Relaxed structures from a DFT study of these cases:
- an O vacancy with added S near the interface of amorphous HfO2 on amorphous InGa3Zn2O8
- an O vacancy near the interface of amorphous HfO2 on amorphous InGa3Zn2O8

They can include metastable forms and reference structures, such as a clean host or a free molecule. Learned potentials proposed many of the starting structures, and made any amorphous part.

A periodic cell (Ga30Hf40In10O159SZn20, charge +2), relaxed in r2SCAN:
260
Lattice="11 0 0 0 11 0 0 0 25.96" pbc="T T T"
Ga 0.936 4.819 0.257
O 0.686 1.314 0.361
Ga 1.896 9.322 0.56
O 4.601 5.715 0.742
O 4.363 10.99 0.667
O 0.699 7.95 0.778
O 3.557 8.453 0.915
Zn 4.828 1.889 1.013
O 10.33 5.801 0.98
In 9.757 2.457 1.079
O 7.722 9.967 1.347
Zn 7.319 0.863 1.732
O 1.909 5.507 1.727
O 7.259 5.88 1.706
Zn 7.157 7.972 1.801
In 9.827 9.864 1.833
O 1.076 10.349 1.908
Ga 1.445 1.317 2.106
Zn 5.791 4.591 2.114
Ga 4.57 9.787 2.111
O 3.209 2.037 2.185
O 6.269 2.632 2.162
Ga 0.567 6.777 2.298
O 9.144 7.809 2.298
O 0.64 3.069 2.352
O 9.372 0.891 2.464
Ga 8.957 5.59 2.544
In 3.522 6.796 2.47
O 8.92 3.716 2.559
Zn 2.725 3.852 2.727
O 5.3 8.095 2.865
O 5.809 0.079 3.017
O 1.745 7.881 3.184
O 4.316 4.953 3.404
O 3.382 10.175 3.471
O 10.634 5.805 3.582
Zn 4.086 1.02 3.715
Zn 7.598 2.855 3.658
Ga 1.53 9.7 3.708
Ga 0.246 4.085 3.884
O 1.204 0.793 4.019
O 10.348 9.69 3.985
O 8.192 6.097 4.271
In 10.115 0.85 4.489
In 9.111 7.986 4.451
Ga 6.786 10.688 4.505
O 1.976 4.294 4.572
Ga 5.508 7.926 4.718
O 7.154 8.923 4.703
O 8.047 1.035 4.928
O 3.508 6.972 4.886
O 10.287 2.996 5.011
O 6.639 3.58 5.123
Ga 3.522 5.123 5.173
O 3.726 1.954 5.3
Ga 7.228 5.232 5.529
O 1.67 9.458 5.588
O 5.894 6.464 5.719
O 5.939 0.281 6.034
In 1.916 1.237 5.988
Ga 2.815 8.156 6.084
Zn 5.087 2.931 6.177
O 9.75 7.989 6.42
O 4.631 8.762 6.369
O 10.823 0.381 6.536
Zn 0.03 9.394 6.643
Ga 7.512 1.206 6.771
Ga 10.462 3.466 6.78
O 4.108 4.575 6.859
O 10.536 5.255 7.125
Ga 4.78 10.45 7.154
O 1.072 2.688 7.261
O 7.894 5.285 7.275
O 3.069 0.085 7.443
Zn 5.691 7.263 7.422
O 9.097 2.355 7.513
O 6.33 2.383 7.617
Ga 9.097 6.7 7.552
O 2.065 7.611 7.679
O 8.318 10.839 7.829
Zn 0.92 6.05 8.062
Ga 9.958 0.693 8.211
O 7.393 7.735 8.24
In 7.719 3.668 8.656
O 0.376 9.963 8.663
O 5.761 10.503 8.716
Ga 4.18 4.737 8.768
Zn 1.911 2.647 8.895
O 4.572 6.694 8.924
Ga 7.43 9.492 8.865
Ga 2.204 10.416 8.927
O 10.228 7.06 9.087
Zn 5.44 1.582 9.197
O 3.833 2.946 9.189
O 2.332 5.601 9.431
Ga 2.842 7.505 9.412
O 3.46 9.271 9.68
O 6.017 4.62 9.75
O 9.288 4.257 9.87
O 1.961 0.861 9.994
Ga 10.701 8.787 9.969
O 9.908 1.16 10.064
O 8.907 9.373 10.121
O 7.196 2.132 10.152
In 6.255 6.684 10.289
Ga 9.574 5.955 10.46
O 1.244 3.291 10.579
O 1.317 7.922 10.581
O 6.362 8.865 10.559
Ga 4.857 10.029 10.767
O 4.801 0.881 10.889
Ga 8.308 0.971 11.038
O 8.156 6.833 11.148
Ga 1.775 5.051 11.175
Zn 0.615 0.452 11.266
In 3.217 2.155 11.324
In 10.386 3.166 11.446
Zn 6.372 3.427 11.392
O 3.368 4.235 11.623
O 10.94 5.453 11.581
Ga 7.944 8.748 11.663
O 10.998 9.664 11.825
O 5.107 6.672 12.042
O 7.853 10.645 12.221
Ga 1.038 8.148 12.484
O 4.582 9.686 12.566
O 10.578 1.315 12.659
O 7.831 1.972 12.717
Ga 4.469 5.138 12.721
O 2.058 6.418 12.774
O 2.341 1.043 12.889
S 8.312 3.572 12.874
O 5.482 3.624 13.061
O 0.775 3.699 13.247
Zn 9.889 10.49 13.214
Zn 5.585 8.179 13.251
O 10.509 7.486 13.372
O 7.51 8.259 13.373
Zn 3.186 10.408 13.63
Hf 0.232 5.583 13.735
O 1.995 8.739 14.019
Hf 7.051 0.548 14.169
Hf 1.048 1.96 14.215
Zn 8.786 7.315 14.434
O 3.986 5.252 14.517
O 9.46 5.412 14.669
Hf 3.046 7.079 14.735
O 8.736 10.528 14.75
O 5.266 1.624 14.88
O 4.885 7.839 15.027
O 0.399 0.129 15.191
Hf 5.054 3.641 15.189
O 10.337 2.514 15.294
O 1.413 5.901 15.302
O 6.032 10.283 15.35
O 7.881 1.838 15.46
O 2.437 2.657 15.479
Hf 8.707 3.778 15.564
O 3.008 10.552 15.577
O 6.739 4.537 15.798
Hf 9.624 0.799 16.085
O 7.951 7.5 16.264
Hf 1.292 9.591 16.311
Hf 4.603 0.409 16.425
Hf 6.208 8.593 16.484
O 2.609 7.714 16.659
O 10.895 7.919 16.683
O 4.438 3.546 17.081
O 0.461 4.117 17.107
Hf 0.985 6.218 17.265
Hf 2.258 3.136 17.386
O 8.792 4.449 17.401
O 10.256 10.315 17.451
O 6.076 1.098 17.704
Hf 7.066 5.656 17.688
O 5.481 7.086 17.66
O 4.831 9.655 17.689
Hf 9.197 8.409 17.808
O 3.486 1.461 17.916
O 9.468 1.812 17.875
O 7.516 9.6 17.886
O 2.033 10.015 18.034
O 2.489 5.081 18.164
Hf 3.692 8.029 18.495
O 1.034 1.836 18.575
Hf 10.296 3.605 18.748
Hf 5.329 2.7 18.822
O 8.298 6.816 18.779
O 10.859 5.758 18.918
O 6.281 4.484 18.977
O 1.721 7.502 19.072
Hf 10.252 0.46 19.206
Hf 6.64 10.966 19.347
Hf 2.752 0.385 19.471
O 10.21 8.396 19.562
O 7.062 1.991 19.864
O 3.934 6.518 19.888
O 4.757 0.913 20.062
O 8.954 4.43 20.067
Hf 1.859 5.641 20.084
O 3.434 9.419 20.091
O 8.57 10.737 20.111
O 0.86 3.887 20.286
O 0.848 10.796 20.296
O 9.955 2.069 20.463
O 4.347 3.467 20.453
Hf 9.536 6.375 20.453
Hf 0.956 8.76 20.611
O 6.292 9.729 20.986
O 2.472 1.644 21.136
Hf 7.802 3.223 21.263
O 0.466 6.759 21.342
Hf 4.747 5.316 21.359
O 8.21 7.639 21.357
Hf 0.638 2.28 21.546
O 6.721 4.894 21.806
O 2.697 5.524 21.898
Hf 4.479 9.013 21.905
Hf 8.263 9.578 21.855
Hf 4.328 1.996 22.044
O 10.403 9.422 21.994
O 5.41 7.164 22.122
O 2.379 8.406 22.148
O 9.177 5.532 22.374
O 6.326 2.143 22.504
O 4.292 10.937 22.526
Hf 7.343 6.624 22.936
O 8.781 2.785 22.982
O 4.342 3.958 22.968
O 0.543 3.47 23.131
O 0.536 0.919 23.23
Hf 1.706 6.767 23.185
O 7.38 8.645 23.526
O 8.798 10.734 23.52
Hf 10.785 10.149 23.815
Hf 9.716 4.374 23.927
O 3.253 1.7 24.031
O 0.392 8.186 24.016
O 4.375 8.907 24.037
Hf 7.18 2.163 24.409
O 5.91 5.91 24.474
O 3.205 6.356 24.452
O 0.392 5.771 24.557
Hf 3.995 10.846 24.574
O 6.142 0.271 24.657
Hf 1.346 2.187 24.669
O 8.635 6.402 24.661
Hf 4.226 4.457 24.875
O 1.986 10.256 24.951
O 8.123 3.847 25.144
Hf 7.586 9.959 25.175
O 5.5 2.963 25.418
Hf 4.758 7.435 25.372
O 10.758 3.479 25.538
O 2.407 3.808 25.521
Hf 10.255 7.335 25.45
O 9.695 9.395 25.57
Zn 7.298 5.436 25.825
O 8.266 1.206 25.883
O 6.426 8.343 25.949

A periodic cell (Ga30Hf40In10O159SZn20, charge +2), relaxed in r2SCAN:
260
Lattice="11 0 0 0 11 0 0 0 25.96" pbc="T T T"
O 6.317 8.332 -0.002
Ga 0.875 4.789 0.244
O 0.656 1.32 0.382
Ga 1.843 9.331 0.559
O 4.546 5.7 0.739
O 4.305 10.98 0.679
O 0.531 8.059 0.847
O 3.486 8.437 0.914
Zn 4.805 1.877 1.002
O 10.302 5.795 0.973
In 9.744 2.434 1.095
O 7.703 9.946 1.309
Zn 7.303 0.836 1.706
O 1.874 5.517 1.691
O 7.219 5.855 1.703
Zn 7.113 7.958 1.781
In 9.822 9.809 1.794
O 1.105 10.373 1.931
Ga 1.456 1.314 2.107
Zn 5.747 4.577 2.079
Ga 4.54 9.779 2.11
O 3.208 2.048 2.197
O 6.243 2.631 2.159
O 0.645 3.078 2.344
Ga 0.554 6.785 2.284
O 9.068 7.787 2.306
O 9.369 0.845 2.442
Ga 8.931 5.601 2.529
In 3.51 6.782 2.465
O 8.926 3.715 2.575
Zn 2.708 3.864 2.72
O 5.28 8.091 2.861
O 5.81 0.076 3.002
O 1.76 7.861 3.176
O 4.302 4.949 3.409
O 3.396 10.17 3.508
Zn 7.563 2.875 3.638
O 10.624 5.823 3.573
Zn 4.095 1.028 3.716
Ga 1.542 9.677 3.713
Ga 0.243 4.105 3.861
O 1.22 0.8 4.025
O 10.368 9.662 3.952
O 8.194 6.094 4.268
In 10.134 0.841 4.445
In 9.104 7.987 4.449
Ga 6.803 10.697 4.483
O 1.968 4.307 4.586
Ga 5.505 7.919 4.712
O 7.149 8.931 4.712
O 8.075 1.042 4.899
O 3.534 6.972 4.914
O 10.35 3.006 5.023
O 6.677 3.574 5.166
Ga 3.523 5.121 5.183
O 3.742 1.966 5.31
Ga 7.255 5.241 5.542
O 1.686 9.409 5.596
O 5.926 6.476 5.739
O 5.963 0.337 6.003
In 1.93 1.242 5.979
Ga 2.856 8.148 6.129
Zn 5.105 2.935 6.201
O 9.763 7.999 6.419
O 4.67 8.783 6.375
O 10.867 0.349 6.474
Ga 7.543 1.256 6.733
Zn 0.067 9.369 6.665
Ga 10.542 3.526 6.769
O 4.116 4.569 6.875
Ga 4.81 10.492 7.113
O 10.659 5.298 7.193
O 1.047 2.6 7.347
O 7.982 5.325 7.266
O 3.091 0.074 7.425
O 9.139 2.42 7.444
Zn 5.755 7.319 7.419
O 6.384 2.412 7.644
Ga 9.206 6.702 7.574
O 2.18 7.596 7.757
O 8.377 10.916 7.81
Ga 10.055 0.808 8.084
Zn 1.038 6.049 8.18
O 7.449 7.79 8.281
In 7.802 3.691 8.635
O 0.48 9.897 8.653
O 5.796 10.552 8.669
Ga 4.288 4.739 8.787
Ga 7.436 9.571 8.815
Zn 2.034 2.607 8.908
O 4.682 6.681 8.929
Ga 2.287 10.372 8.926
O 10.282 7.144 9.146
Zn 5.577 1.596 9.242
O 3.937 2.957 9.217
O 2.459 5.597 9.549
Ga 2.96 7.494 9.499
O 3.562 9.27 9.736
O 9.375 4.334 9.811
O 6.176 4.617 9.784
O 10.171 1.209 9.907
O 2.087 0.808 10.013
Ga 10.796 8.819 10.009
O 7.459 1.98 10.142
In 6.399 6.721 10.24
O 8.898 9.698 10.169
Ga 9.674 5.982 10.532
O 1.387 3.252 10.611
O 1.415 7.934 10.649
O 6.436 8.951 10.56
Ga 8.605 0.642 10.741
Ga 4.925 10.066 10.827
O 4.936 0.914 10.928
O 8.289 7.008 11.09
In 10.451 3.079 11.295
Ga 1.895 4.985 11.29
Zn 0.823 0.329 11.364
In 3.306 2.11 11.351
Zn 6.839 3.31 11.397
O 0.038 5.385 11.59
Ga 7.972 8.86 11.682
O 3.484 4.145 11.784
O 5.155 6.746 11.946
O 10.961 9.574 11.86
O 8.618 3.398 12.313
O 7.897 10.946 12.293
Ga 1.058 8.051 12.541
O 10.578 1.243 12.55
Ga 4.719 5.14 12.621
O 4.78 9.779 12.647
O 2.358 0.875 12.829
O 2.069 6.325 12.839
O 5.964 3.829 12.951
O 0.855 3.583 13.257
Zn 5.654 8.147 13.269
Zn 9.93 10.498 13.337
O 7.583 8.356 13.372
S 8.774 4.589 13.468
O 10.55 7.383 13.476
Zn 3.292 10.294 13.699
Hf 0.213 5.446 13.79
O 2.073 8.655 14.03
Hf 1.031 1.811 14.136
Hf 6.947 0.514 14.171
O 5.251 1.75 14.523
O 4.28 5.241 14.453
Zn 8.859 7.428 14.538
Hf 3.105 6.944 14.758
O 8.598 10.453 14.808
Hf 5.54 3.756 15.024
O 4.869 7.911 15.004
O 0.288 10.896 15.023
O 7.865 1.941 15.272
O 10.394 2.305 15.258
O 1.597 5.628 15.311
O 5.862 10.475 15.44
O 9.992 5.602 15.531
O 2.348 2.266 15.587
O 3.051 10.58 15.61
Hf 9.04 3.768 15.896
O 7.016 4.732 15.861
Hf 9.551 0.69 16.064
Hf 4.401 0.962 16.229
O 7.861 7.607 16.237
Hf 1.35 9.506 16.255
Hf 6.099 8.729 16.541
O 2.56 7.696 16.607
O 10.853 7.929 16.642
O 4.694 3.205 16.736
Hf 0.611 6.047 17.035
O 0.055 3.9 17.062
Hf 1.906 2.991 17.381
O 10.252 10.293 17.436
O 5.863 1.047 17.639
O 5.374 7.081 17.557
O 8.557 4.317 17.727
Hf 6.95 5.699 17.724
O 9.319 1.754 17.813
Hf 9.141 8.42 17.768
O 7.53 9.687 17.811
O 3.343 1.627 18.025
O 2.201 4.9 18.02
O 2.052 9.994 17.984
O 4.928 9.569 18.05
Hf 3.588 8.008 18.466
O 0.838 1.735 18.58
Hf 5.221 2.698 18.781
O 8.233 6.843 18.753
Hf 10.082 3.547 18.916
O 10.729 5.679 18.89
O 5.991 4.588 19
O 1.608 7.49 19.06
Hf 10.09 0.382 19.193
Hf 6.415 10.86 19.258
Hf 2.655 0.336 19.468
O 10.121 8.399 19.544
O 3.794 6.404 19.726
O 6.902 2.002 19.781
Hf 1.736 5.609 19.96
O 4.631 0.857 20.052
O 3.224 9.374 20.146
O 8.389 10.717 20.093
O 0.743 3.825 20.293
O 8.847 4.444 20.253
O 0.718 10.756 20.259
O 4.216 3.39 20.434
O 9.809 2.017 20.453
Hf 9.445 6.411 20.473
Hf 0.909 8.722 20.588
O 6.144 9.684 20.962
O 2.349 1.578 21.147
Hf 4.66 5.268 21.234
Hf 7.625 3.151 21.274
O 0.372 6.725 21.301
O 8.055 7.625 21.319
Hf 0.52 2.212 21.541
O 6.618 4.855 21.814
O 2.611 5.51 21.786
Hf 8.117 9.566 21.817
Hf 4.367 8.986 21.91
Hf 4.216 1.961 22.022
O 5.27 7.116 22.044
O 10.271 9.371 21.971
O 2.276 8.367 22.181
O 6.226 2.097 22.506
O 9.1 5.636 22.461
O 4.21 10.916 22.535
O 8.703 2.754 22.946
O 4.245 3.939 22.917
Hf 7.222 6.612 22.932
O 0.466 3.428 23.109
Hf 1.624 6.702 23.132
O 0.429 0.882 23.236
O 7.197 8.641 23.482
O 8.678 10.704 23.489
Hf 10.672 10.097 23.769
Hf 9.656 4.336 23.879
O 3.181 1.686 24.025
O 0.344 8.155 24.01
O 4.288 8.887 24.036
Hf 7.117 2.157 24.412
O 3.117 6.317 24.425
O 0.307 5.738 24.537
O 5.809 5.902 24.452
Hf 3.933 10.832 24.577
O 6.084 0.265 24.687
Hf 1.276 2.15 24.66
O 8.494 6.543 24.716
Hf 4.15 4.434 24.816
O 8.025 3.903 25.049
O 1.935 10.262 24.955
Hf 7.5 9.904 25.143
O 5.436 2.959 25.405
Hf 10.193 7.307 25.428
Hf 4.658 7.412 25.364
O 10.677 3.46 25.522
O 2.333 3.785 25.492
O 9.609 9.38 25.514
Zn 7.223 5.466 25.81
O 8.224 1.268 25.891

A periodic cell (Ga30Hf40In10O159SZn20, charge +2), relaxed in r2SCAN:
260
Lattice="11 0 0 0 11 0 0 0 25.96" pbc="T T T"
Ga 0.905 4.791 0.254
O 0.663 1.294 0.358
Ga 1.873 9.296 0.553
O 4.578 5.686 0.735
O 4.341 10.969 0.667
O 0.672 7.928 0.768
O 3.535 8.427 0.911
Zn 4.808 1.867 1.008
O 10.303 5.775 0.979
In 9.735 2.431 1.071
O 7.695 9.945 1.335
Zn 7.295 0.84 1.719
O 1.886 5.488 1.717
O 7.24 5.856 1.698
Zn 7.141 7.949 1.793
In 9.805 9.845 1.819
O 1.057 10.326 1.901
Ga 1.429 1.296 2.098
Zn 5.774 4.569 2.111
Ga 4.551 9.764 2.106
O 3.192 2.019 2.182
O 6.25 2.611 2.156
O 0.625 3.051 2.342
Ga 0.545 6.758 2.288
O 9.129 7.795 2.285
O 9.352 0.867 2.457
Ga 8.939 5.565 2.533
In 3.501 6.778 2.463
O 8.904 3.691 2.554
Zn 2.708 3.835 2.717
O 5.285 8.074 2.857
O 5.792 0.059 3.013
O 1.724 7.859 3.178
O 4.298 4.94 3.396
O 3.364 10.151 3.466
Zn 7.582 2.83 3.65
O 10.616 5.787 3.576
Zn 4.067 0.997 3.709
Ga 1.51 9.677 3.701
Ga 0.234 4.068 3.873
O 1.191 0.773 4.011
O 10.338 9.67 3.977
O 8.176 6.086 4.254
In 9.105 7.968 4.443
In 10.106 0.831 4.48
Ga 6.778 10.672 4.496
O 1.962 4.281 4.564
Ga 5.499 7.911 4.707
O 7.147 8.907 4.694
O 8.039 1.022 4.917
O 3.496 6.963 4.887
O 10.282 2.979 5.005
O 6.623 3.57 5.109
Ga 3.505 5.113 5.164
O 3.714 1.919 5.302
Ga 7.22 5.219 5.514
O 1.664 9.447 5.586
O 5.888 6.451 5.713
O 5.937 0.27 6.025
In 1.908 1.188 5.987
Ga 2.815 8.151 6.089
Zn 5.076 2.911 6.161
O 9.753 7.967 6.413
O 4.632 8.755 6.36
O 10.816 0.356 6.532
Zn 0.029 9.373 6.653
Ga 7.508 1.191 6.762
Ga 10.477 3.451 6.77
O 4.099 4.557 6.842
O 10.557 5.237 7.132
O 7.91 5.272 7.25
Ga 4.785 10.441 7.151
O 1.073 2.653 7.255
Zn 5.702 7.268 7.407
O 3.07 0.056 7.452
O 9.102 2.345 7.499
Ga 9.113 6.677 7.548
O 6.331 2.378 7.602
O 2.077 7.615 7.695
O 8.32 10.826 7.816
Zn 0.935 6.049 8.068
Ga 9.954 0.687 8.201
O 7.398 7.721 8.244
In 7.735 3.661 8.63
Ga 4.197 4.736 8.742
O 0.392 9.935 8.669
O 5.767 10.498 8.708
Zn 1.925 2.632 8.882
O 4.577 6.694 8.9
Ga 7.437 9.487 8.863
Ga 2.218 10.392 8.944
O 10.236 7.035 9.093
Zn 5.449 1.587 9.185
O 3.837 2.954 9.191
O 2.351 5.591 9.436
Ga 2.865 7.499 9.429
O 6.034 4.637 9.706
O 3.471 9.266 9.736
O 9.286 4.246 9.875
O 1.948 0.847 9.992
Ga 10.708 8.76 9.97
O 9.912 1.144 10.051
O 7.222 2.127 10.132
O 8.921 9.364 10.113
In 6.27 6.701 10.259
Ga 9.577 5.937 10.477
O 6.381 8.873 10.548
O 1.234 3.273 10.565
O 1.325 7.897 10.587
Ga 4.891 10.044 10.787
O 4.805 0.895 10.867
Ga 8.324 0.968 11.055
O 8.161 6.829 11.145
Zn 0.574 0.402 11.231
Ga 1.769 5.026 11.154
In 3.197 2.12 11.32
Zn 6.431 3.448 11.335
In 10.39 3.146 11.445
O 10.948 5.427 11.601
O 3.332 4.189 11.67
Ga 7.961 8.759 11.66
O 10.987 9.624 11.842
O 5.027 6.771 11.964
O 7.819 10.643 12.209
Ga 1.058 8.127 12.49
O 10.544 1.267 12.633
O 4.725 9.795 12.622
O 7.807 1.988 12.707
Ga 4.411 5.232 12.651
O 2.091 6.395 12.777
O 2.339 0.977 12.874
S 8.374 3.556 12.907
O 5.599 3.849 12.958
Zn 5.613 8.185 13.248
O 0.788 3.65 13.299
Zn 9.958 10.424 13.324
O 10.552 7.464 13.415
O 7.535 8.236 13.363
Zn 3.252 10.392 13.673
Hf 0.285 5.559 13.755
O 2.057 8.738 13.996
Hf 6.99 0.527 14.122
Hf 1.004 1.855 14.173
O 4.04 5.288 14.496
Zn 8.782 7.284 14.453
O 5.246 1.75 14.602
O 9.521 5.4 14.707
Hf 3.088 7.105 14.758
O 8.643 10.487 14.755
Hf 5.257 3.76 15.027
O 4.897 7.92 15.025
O 0.31 10.987 15.092
O 10.341 2.402 15.315
O 1.476 5.886 15.316
O 7.837 1.854 15.419
O 5.883 10.464 15.436
O 2.368 2.308 15.566
Hf 8.795 3.75 15.596
O 3.049 10.556 15.635
O 6.859 4.659 15.724
Hf 9.544 0.735 16.089
Hf 4.447 0.868 16.271
O 7.896 7.551 16.257
Hf 1.317 9.586 16.323
Hf 6.157 8.746 16.533
O 2.625 7.726 16.672
O 10.901 7.898 16.668
O 4.504 3.242 16.813
O 0.368 4.138 17.03
Hf 0.982 6.213 17.265
Hf 2.108 3.078 17.374
O 8.754 4.432 17.427
O 10.291 10.307 17.444
Hf 7.062 5.719 17.616
O 5.45 7.096 17.587
O 5.93 1.075 17.654
Hf 9.2 8.409 17.771
O 7.584 9.688 17.804
O 9.339 1.768 17.862
O 3.377 1.53 18.04
O 4.962 9.605 18.021
O 2.469 4.979 18.148
O 2.027 10.021 18.051
O 0.845 1.919 18.528
Hf 3.721 7.99 18.519
Hf 10.234 3.584 18.737
Hf 5.284 2.704 18.788
O 6.166 4.501 18.799
O 8.292 6.835 18.755
O 10.841 5.724 18.905
O 1.711 7.453 19.055
Hf 10.144 0.438 19.209
Hf 6.501 10.889 19.279
Hf 2.751 0.319 19.524
O 10.206 8.39 19.535
O 6.979 1.984 19.8
O 3.921 6.47 19.877
O 4.716 0.868 20.088
O 8.899 4.419 20.063
Hf 1.829 5.598 20.078
O 8.469 10.71 20.095
O 3.318 9.368 20.152
O 0.793 3.872 20.307
O 0.788 10.811 20.272
Hf 9.514 6.36 20.439
O 9.867 2.054 20.47
O 4.347 3.449 20.456
Hf 0.947 8.747 20.591
O 6.225 9.679 20.976
O 2.43 1.641 21.129
Hf 7.771 3.158 21.234
O 0.446 6.746 21.317
O 8.173 7.615 21.333
Hf 4.72 5.284 21.377
Hf 0.581 2.244 21.535
O 6.703 4.858 21.768
Hf 8.203 9.556 21.829
O 2.66 5.494 21.891
Hf 4.437 8.981 21.929
Hf 4.299 1.97 22.036
O 10.362 9.406 21.964
O 5.375 7.131 22.127
O 2.332 8.383 22.186
O 9.166 5.53 22.369
O 6.301 2.107 22.486
O 4.246 10.912 22.528
Hf 7.321 6.595 22.921
O 8.748 2.76 22.971
O 4.315 3.929 22.969
O 0.508 3.436 23.121
O 0.5 0.887 23.223
Hf 1.665 6.736 23.18
O 7.341 8.612 23.512
O 8.752 10.705 23.5
Hf 10.736 10.116 23.788
Hf 9.685 4.35 23.914
O 3.222 1.68 24.03
O 0.335 8.153 23.999
O 4.353 8.887 24.045
Hf 7.156 2.137 24.398
O 3.175 6.33 24.444
O 5.882 5.878 24.462
O 0.358 5.744 24.559
Hf 3.962 10.828 24.577
O 6.114 0.247 24.651
Hf 1.313 2.16 24.658
O 8.601 6.378 24.655
Hf 4.194 4.428 24.877
O 1.962 10.229 24.946
O 8.092 3.825 25.13
Hf 7.552 9.927 25.162
O 5.473 2.937 25.411
Hf 10.217 7.311 25.447
Hf 4.733 7.403 25.364
O 10.726 3.454 25.528
O 2.374 3.781 25.516
O 9.659 9.372 25.557
Zn 7.267 5.41 25.817
O 8.243 1.187 25.873
O 6.403 8.31 25.943
